Relaxed structures from a DFT study of AlEt3 adsorbed on hydroxylated anatase TiO2(001), with 4.7 terminal OH per nm²

They can include metastable forms and reference structures, such as a clean host or a free molecule. Learned potentials proposed many of the starting structures, and made any amorphous part.

A slab (AlC6H27O78Ti36), relaxed in r2SCAN+rVV10 with the first 63 atoms held:
148
Lattice="11.3252 0 0 0 11.3252 0 0 0 33" pbc="T T F"
H 8.209 0.358 5
H 1.219 0.565 5.51
H 5.074 3.08 5.616
O 7.602 0.597 5.709
H 11.316 2.146 5.725
O 0.296 0.587 5.818
O 3.492 0.589 5.821
H 3.692 1.567 5.768
H 7.426 2.144 5.76
O 11.254 3.138 5.788
O 4.137 3.077 5.883
O 7.269 3.125 5.881
O 0.017 5.879 6.621
O 3.733 5.895 6.627
O 7.56 5.909 6.598
O 11.28 9.149 6.622
O 3.805 9.166 6.598
O 7.571 9.197 6.658
Ti 11.31 4.165 7.205
Ti 3.755 10.856 7.22
Ti 7.536 10.867 7.233
Ti 3.772 4.221 7.28
Ti 7.527 4.213 7.252
Ti 11.322 10.812 7.269
Ti -0.001 7.499 7.414
Ti 3.772 7.538 7.405
Ti 7.549 7.511 7.417
O 9.453 11.131 7.65
O 5.666 11.151 7.643
O 1.909 3.917 7.657
O 9.411 4.004 7.693
O 5.644 4.198 7.778
O 5.663 7.532 7.775
O 9.434 7.519 7.785
O 1.884 7.566 7.78
O 1.871 10.9 7.752
O 3.765 3.738 9.233
O 7.541 3.722 9.218
O 11.323 3.737 9.187
O 7.551 11.246 9.197
O 11.315 11.25 9.237
O 3.781 11.277 9.204
O 3.774 7.502 9.328
O 7.546 7.479 9.333
O 11.324 7.494 9.337
Ti 1.874 3.714 9.639
Ti 9.431 3.734 9.633
Ti 5.655 11.305 9.639
Ti 9.438 11.298 9.65
Ti 5.659 3.75 9.663
Ti 1.887 7.501 9.727
Ti 5.658 7.518 9.728
Ti 9.437 7.51 9.728
Ti 1.89 11.271 9.658
O 1.877 1.839 10.058
O 5.665 1.846 10.059
O 9.434 1.844 10.06
O 1.883 5.615 10.093
O 5.657 5.631 10.125
O 9.435 5.617 10.103
O 1.894 9.389 10.119
O 5.66 9.404 10.093
O 9.427 9.398 10.096
O 1.893 11.286 11.639
O 5.656 11.297 11.625
O 9.432 11.291 11.625
O 1.881 3.723 11.671
O 5.663 3.736 11.69
O 9.427 3.729 11.681
O 1.881 7.503 11.695
O 5.653 7.525 11.692
O 9.443 7.513 11.69
Ti 1.886 9.404 12.04
Ti 5.653 9.422 12.028
Ti 9.442 9.411 12.026
Ti 1.886 1.836 12.104
Ti 9.441 1.848 12.096
Ti 5.652 1.853 12.096
Ti 1.882 5.582 12.108
Ti 5.646 5.604 12.118
Ti 9.441 5.589 12.115
O 3.773 9.445 12.435
O 7.548 9.437 12.424
O 11.323 9.454 12.432
O 7.545 1.837 12.516
O 3.777 1.855 12.532
O 11.318 1.851 12.527
O 3.766 5.639 12.546
O 11.322 5.629 12.545
O 7.545 5.65 12.551
O 1.883 1.53 14.017
O 9.421 1.548 14.024
O 5.675 1.591 14.039
O 1.886 9.381 13.994
O 5.664 9.397 13.981
O 9.432 9.374 13.982
O 1.882 5.766 14.084
O 5.654 5.794 14.085
O 9.434 5.789 14.086
Ti 7.549 9.397 14.328
Ti 11.323 9.415 14.35
Ti 3.774 9.415 14.353
Ti -0.001 1.401 14.508
Ti 3.767 1.407 14.519
Ti 7.542 1.385 14.473
Ti 0.007 6.046 14.53
Ti 7.543 6.047 14.504
Ti 3.763 6.053 14.535
O 0.003 7.72 15.085
O 3.781 7.725 15.104
O 7.529 7.721 15.075
O 7.559 11.044 15.114
O 3.787 11.022 15.152
O 11.308 11.019 15.154
O 3.749 2.478 15.891
O 7.574 2.521 15.925
O 11.316 2.486 15.873
H 0.024 3.47 16.042
H 3.73 3.467 16.036
H 7.476 4.057 16.038
O 3.758 5.029 16.05
O 11.321 5.04 16.07
O 7.511 5.065 16.081
H 8.114 2.293 16.695
H 9.584 6.979 16.741
H 10.886 5.423 16.848
H 4.094 5.367 16.894
H 5.468 6.961 17.231
H 9.574 3.268 17.614
H 8.126 8.867 17.558
C 9.211 6.985 17.773
Al 7.64 5.755 17.892
H 9.82 9.097 17.996
C 8.948 8.45 18.148
C 5.875 6.625 18.198
H 10.04 6.61 18.395
H 4.781 4.729 18.522
H 7.146 3.328 18.602
C 9.316 3.412 18.671
H 6.005 7.557 18.761
C 7.934 4.048 18.868
C 4.857 5.743 18.94
H 3.846 6.166 18.98
H 10.107 4.052 19.074
H 9.43 2.437 19.158
H 8.654 8.552 19.195
H 7.778 4.225 19.941
H 5.166 5.584 19.976

A slab (AlC6H27O78Ti36), relaxed in r2SCAN+rVV10 with the first 63 atoms held:
148
Lattice="11.3252 0 0 0 11.3252 0 0 0 33" pbc="T T F"
H 8.209 0.358 5
H 1.219 0.565 5.51
H 5.074 3.08 5.616
O 7.602 0.597 5.709
H 11.316 2.146 5.725
O 0.296 0.587 5.818
O 3.492 0.589 5.821
H 3.692 1.567 5.768
H 7.426 2.144 5.76
O 11.254 3.138 5.788
O 4.137 3.077 5.883
O 7.269 3.125 5.881
O 0.017 5.879 6.621
O 3.733 5.895 6.627
O 7.56 5.909 6.598
O 11.28 9.149 6.622
O 3.805 9.166 6.598
O 7.571 9.197 6.658
Ti 11.31 4.165 7.205
Ti 3.755 10.856 7.22
Ti 7.536 10.867 7.233
Ti 3.772 4.221 7.28
Ti 7.527 4.213 7.252
Ti 11.322 10.812 7.269
Ti -0.001 7.499 7.414
Ti 3.772 7.538 7.405
Ti 7.549 7.511 7.417
O 9.453 11.131 7.65
O 5.666 11.151 7.643
O 1.909 3.917 7.657
O 9.411 4.004 7.693
O 5.644 4.198 7.778
O 5.663 7.532 7.775
O 9.434 7.519 7.785
O 1.884 7.566 7.78
O 1.871 10.9 7.752
O 3.765 3.738 9.233
O 7.541 3.722 9.218
O 11.323 3.737 9.187
O 7.551 11.246 9.197
O 11.315 11.25 9.237
O 3.781 11.277 9.204
O 3.774 7.502 9.328
O 7.546 7.479 9.333
O 11.324 7.494 9.337
Ti 1.874 3.714 9.639
Ti 9.431 3.734 9.633
Ti 5.655 11.305 9.639
Ti 9.438 11.298 9.65
Ti 5.659 3.75 9.663
Ti 1.887 7.501 9.727
Ti 5.658 7.518 9.728
Ti 9.437 7.51 9.728
Ti 1.89 11.271 9.658
O 1.877 1.839 10.058
O 5.665 1.846 10.059
O 9.434 1.844 10.06
O 1.883 5.615 10.093
O 5.657 5.631 10.125
O 9.435 5.617 10.103
O 1.894 9.389 10.119
O 5.66 9.404 10.093
O 9.427 9.398 10.096
O 5.64 11.29 11.603
O 9.452 11.296 11.638
O 1.867 3.72 11.67
O 5.664 3.721 11.692
O 9.439 3.725 11.677
O 1.896 7.505 11.687
O 5.659 7.525 11.7
O 9.42 7.514 11.685
O 1.876 11.29 11.652
Ti 1.88 9.407 12.042
Ti 5.652 9.412 12.03
Ti 9.434 9.415 12.028
Ti 5.644 1.829 12.08
Ti 1.876 1.853 12.102
Ti 9.447 1.866 12.095
Ti 1.886 5.599 12.112
Ti 5.657 5.587 12.121
Ti 9.439 5.602 12.117
O 3.768 9.433 12.439
O 11.319 9.378 12.433
O 7.543 9.455 12.428
O 3.759 1.847 12.525
O 7.557 1.815 12.506
O 11.315 1.812 12.546
O 3.779 5.619 12.541
O 7.542 5.627 12.543
O 11.323 5.616 12.543
O 5.662 1.443 13.973
O 1.901 5.873 14.044
O 1.879 9.417 13.997
O 9.428 9.403 13.977
O 5.658 9.481 13.984
O 1.878 1.669 14.073
O 9.424 1.728 14.098
O 5.66 5.77 14.095
O 9.424 5.856 14.055
Ti 7.545 9.447 14.339
Ti 3.77 9.44 14.354
Ti 11.316 9.377 14.353
Ti 0.008 1.415 14.534
Ti 3.78 1.42 14.505
Ti 7.547 1.431 14.453
Ti 0 6.045 14.527
Ti 3.768 6.079 14.52
Ti 7.547 6.073 14.505
O 7.484 7.753 15.039
O 0.002 7.761 15.132
O 3.809 7.756 15.092
O 7.591 11.093 15.122
O 11.286 11.073 15.1
O 3.733 11.057 15.16
O 7.183 2.652 15.792
O 4.016 2.52 15.866
O 0.036 4.984 15.908
H 3.839 3.499 15.994
O 3.699 5.043 16.028
O 0.051 2.425 16.067
H 6.254 2.619 16.083
H 0.071 3.997 16.05
H 7.556 4.164 16.087
O 7.632 5.163 16.119
H 9.127 8.739 16.587
H 10.932 2.164 16.884
H 3.934 5.391 16.903
H 5.572 7.016 17.154
H 9.242 3.16 17.385
H 10.184 6.703 17.556
C 9.181 8.614 17.672
Al 7.751 5.898 17.924
C 9.303 7.135 18.047
H 10.037 9.213 18.009
C 5.939 6.708 18.144
H 8.282 9.077 18.091
C 9.325 3.439 18.441
H 4.904 4.778 18.407
H 10.214 4.071 18.536
H 6.004 7.646 18.708
H 7.195 3.507 18.789
C 4.916 5.792 18.831
H 3.887 6.18 18.82
C 8.057 4.181 18.886
H 9.51 2.519 19.01
H 9.542 7.075 19.121
H 5.167 5.64 19.883
H 8.124 4.394 19.961

A slab (AlC6H27O78Ti36), relaxed in r2SCAN+rVV10 with the first 63 atoms held:
148
Lattice="11.3252 0 0 0 11.3252 0 0 0 33" pbc="T T F"
H 8.209 0.358 5
H 1.219 0.565 5.51
H 5.074 3.08 5.616
O 7.602 0.597 5.709
H 11.316 2.146 5.725
O 0.296 0.587 5.818
O 3.492 0.589 5.821
H 3.692 1.567 5.768
H 7.426 2.144 5.76
O 11.254 3.138 5.788
O 4.137 3.077 5.883
O 7.269 3.125 5.881
O 0.017 5.879 6.621
O 3.733 5.895 6.627
O 7.56 5.909 6.598
O 11.28 9.149 6.622
O 3.805 9.166 6.598
O 7.571 9.197 6.658
Ti 11.31 4.165 7.205
Ti 3.755 10.856 7.22
Ti 7.536 10.867 7.233
Ti 3.772 4.221 7.28
Ti 7.527 4.213 7.252
Ti 11.322 10.812 7.269
Ti -0.001 7.499 7.414
Ti 3.772 7.538 7.405
Ti 7.549 7.511 7.417
O 9.453 11.131 7.65
O 5.666 11.151 7.643
O 1.909 3.917 7.657
O 9.411 4.004 7.693
O 5.644 4.198 7.778
O 5.663 7.532 7.775
O 9.434 7.519 7.785
O 1.884 7.566 7.78
O 1.871 10.9 7.752
O 3.765 3.738 9.233
O 7.541 3.722 9.218
O 11.323 3.737 9.187
O 7.551 11.246 9.197
O 11.315 11.25 9.237
O 3.781 11.277 9.204
O 3.774 7.502 9.328
O 7.546 7.479 9.333
O 11.324 7.494 9.337
Ti 1.874 3.714 9.639
Ti 9.431 3.734 9.633
Ti 5.655 11.305 9.639
Ti 9.438 11.298 9.65
Ti 5.659 3.75 9.663
Ti 1.887 7.501 9.727
Ti 5.658 7.518 9.728
Ti 9.437 7.51 9.728
Ti 1.89 11.271 9.658
O 1.877 1.839 10.058
O 5.665 1.846 10.059
O 9.434 1.844 10.06
O 1.883 5.615 10.093
O 5.657 5.631 10.125
O 9.435 5.617 10.103
O 1.894 9.389 10.119
O 5.66 9.404 10.093
O 9.427 9.398 10.096
O 1.89 11.293 11.647
O 5.653 11.29 11.615
O 9.427 11.295 11.635
O 1.872 3.718 11.669
O 5.663 3.725 11.694
O 9.44 3.725 11.679
O 1.888 7.506 11.694
O 5.657 7.522 11.692
O 9.433 7.513 11.685
Ti 1.888 9.407 12.038
Ti 5.656 9.413 12.03
Ti 9.423 9.414 12.027
Ti 1.889 1.847 12.103
Ti 5.656 1.838 12.09
Ti 9.426 1.862 12.094
Ti 1.895 5.59 12.108
Ti 5.665 5.597 12.124
Ti 9.428 5.6 12.117
O 3.77 9.426 12.435
O 7.542 9.409 12.428
O 11.318 9.423 12.423
O 3.767 1.841 12.535
O 7.552 1.818 12.51
O 11.313 1.811 12.54
O 0.004 5.624 12.533
O 3.775 5.625 12.536
O 7.548 5.617 12.558
O 5.673 1.505 14.004
O 5.653 9.432 13.985
O 9.434 9.406 13.98
O 1.877 9.461 13.988
O 1.876 1.663 14.068
O 9.414 1.692 14.084
O 1.892 5.804 14.062
O 5.646 5.832 14.082
O 9.454 5.859 14.056
Ti 11.315 9.429 14.326
Ti 3.769 9.435 14.353
Ti 7.541 9.389 14.35
Ti 0.002 1.437 14.504
Ti 3.782 1.423 14.521
Ti 7.548 1.385 14.487
Ti 0.005 6.073 14.486
Ti 3.78 6.078 14.519
Ti 7.554 6.051 14.549
O 0.044 7.755 15.04
O 3.734 7.757 15.099
O 7.53 7.766 15.128
O 7.57 11.048 15.127
O 11.285 11.098 15.104
O 3.757 11.054 15.158
O 3.949 2.489 15.908
O 7.316 2.471 15.958
O 0.002 2.556 15.963
H 3.875 3.484 16.017
H 7.574 4.04 16.047
H 0.07 4.075 15.989
O 3.756 5.035 16.024
O 7.606 5.032 15.968
O 0.028 5.085 16.045
H 6.451 2.393 16.389
H 10.837 2.388 16.784
H 3.256 5.307 16.812
H 9.41 7.292 16.882
H 0.208 8.692 17.437
H 2.133 6.435 17.739
H 9.423 3.584 17.82
C 9.936 7.243 17.843
Al 11.048 5.601 17.897
H 2.235 3.789 17.953
H 10.026 9.447 17.96
C 10.667 8.568 18.096
C 10.191 3.913 18.537
C 1.61 5.832 18.504
H 10.945 3.111 18.592
H 9.129 7.137 18.58
C 2.332 4.503 18.78
H 3.402 4.609 18.996
H 11.058 8.62 19.116
H 1.669 6.462 19.4
H 1.889 4.008 19.647
C 9.542 4.053 19.922
H 8.755 4.812 19.91
H 9.09 3.124 20.282
H 10.272 4.365 20.673

A slab (H12O78Ti36), relaxed in r2SCAN+rVV10 with the first 63 atoms held:
126
Lattice="11.3252 0 0 0 11.3252 0 0 0 29" pbc="T T F"
H 8.209 0.358 5
H 1.219 0.565 5.51
H 5.074 3.08 5.616
O 7.602 0.597 5.709
H 11.316 2.146 5.725
O 0.296 0.587 5.818
O 3.492 0.589 5.821
H 3.692 1.567 5.768
H 7.426 2.144 5.76
O 11.254 3.138 5.788
O 4.137 3.077 5.883
O 7.269 3.125 5.881
O 0.017 5.879 6.621
O 3.733 5.895 6.627
O 7.56 5.909 6.598
O 11.28 9.149 6.622
O 3.805 9.166 6.598
O 7.571 9.197 6.658
Ti 11.31 4.165 7.205
Ti 3.755 10.856 7.22
Ti 7.536 10.867 7.233
Ti 3.772 4.221 7.28
Ti 7.527 4.213 7.252
Ti 11.322 10.812 7.269
Ti -0.001 7.499 7.414
Ti 3.772 7.538 7.405
Ti 7.549 7.511 7.417
O 9.453 11.131 7.65
O 5.666 11.151 7.643
O 1.909 3.917 7.657
O 9.411 4.004 7.693
O 5.644 4.198 7.778
O 5.663 7.532 7.775
O 9.434 7.519 7.785
O 1.884 7.566 7.78
O 1.871 10.9 7.752
O 3.765 3.738 9.233
O 7.541 3.722 9.218
O 11.323 3.737 9.187
O 7.551 11.246 9.197
O 11.315 11.25 9.237
O 3.781 11.277 9.204
O 3.774 7.502 9.328
O 7.546 7.479 9.333
O 11.324 7.494 9.337
Ti 1.874 3.714 9.639
Ti 9.431 3.734 9.633
Ti 5.655 11.305 9.639
Ti 9.438 11.298 9.65
Ti 5.659 3.75 9.663
Ti 1.887 7.501 9.727
Ti 5.658 7.518 9.728
Ti 9.437 7.51 9.728
Ti 1.89 11.271 9.658
O 1.877 1.839 10.058
O 5.665 1.846 10.059
O 9.434 1.844 10.06
O 1.883 5.615 10.093
O 5.657 5.631 10.125
O 9.435 5.617 10.103
O 1.894 9.389 10.119
O 5.66 9.404 10.093
O 9.427 9.398 10.096
O 1.89 11.291 11.647
O 5.655 11.303 11.636
O 9.432 11.281 11.606
O 1.88 3.724 11.671
O 5.655 3.737 11.693
O 9.438 3.725 11.682
O 1.881 7.501 11.695
O 5.67 7.53 11.674
O 9.435 7.504 11.695
Ti 1.888 9.407 12.04
Ti 5.663 9.428 12.03
Ti 9.432 9.403 12.03
Ti 1.881 1.842 12.112
Ti 9.434 1.83 12.077
Ti 5.65 1.866 12.106
Ti 1.889 5.586 12.107
Ti 5.667 5.623 12.109
Ti 9.43 5.577 12.12
O 3.775 9.428 12.426
O 7.549 9.427 12.43
O 11.321 9.438 12.427
O 7.54 1.836 12.507
O 11.316 1.851 12.521
O 3.766 5.638 12.526
O 3.773 1.841 12.555
O 0.001 5.641 12.559
O 7.556 5.618 12.563
O 9.42 1.386 13.96
O 1.859 1.597 14.05
O 5.646 5.997 14.02
O 1.885 9.404 13.984
O 5.661 9.372 13.979
O 9.438 9.401 13.983
O 5.685 1.675 14.083
O 9.444 5.745 14.12
O 1.903 5.77 14.107
Ti 3.776 9.423 14.347
Ti 11.323 9.407 14.343
Ti 7.548 9.386 14.353
Ti 3.76 1.43 14.539
Ti 7.549 1.372 14.465
Ti 11.3 1.378 14.493
Ti 11.311 6.041 14.52
Ti 3.77 6.101 14.49
Ti 7.533 6.057 14.544
O 0.016 7.716 15.088
O 3.734 7.767 15.126
O 7.583 7.753 15.149
O 3.789 11.047 15.137
O 7.51 11.03 15.133
O 0.012 11.014 15.158
O 7.926 2.528 15.847
O 11.027 2.474 15.855
O 3.707 2.465 15.951
H 3.763 3.457 16.022
H 11.194 3.454 15.983
H 7.475 4.037 15.997
O 0.065 4.992 16.049
O 4.047 5.016 15.959
O 7.282 5.017 15.958
H 8.867 2.53 16.101
H 4.962 5.049 16.288
H 0.722 5.202 16.722
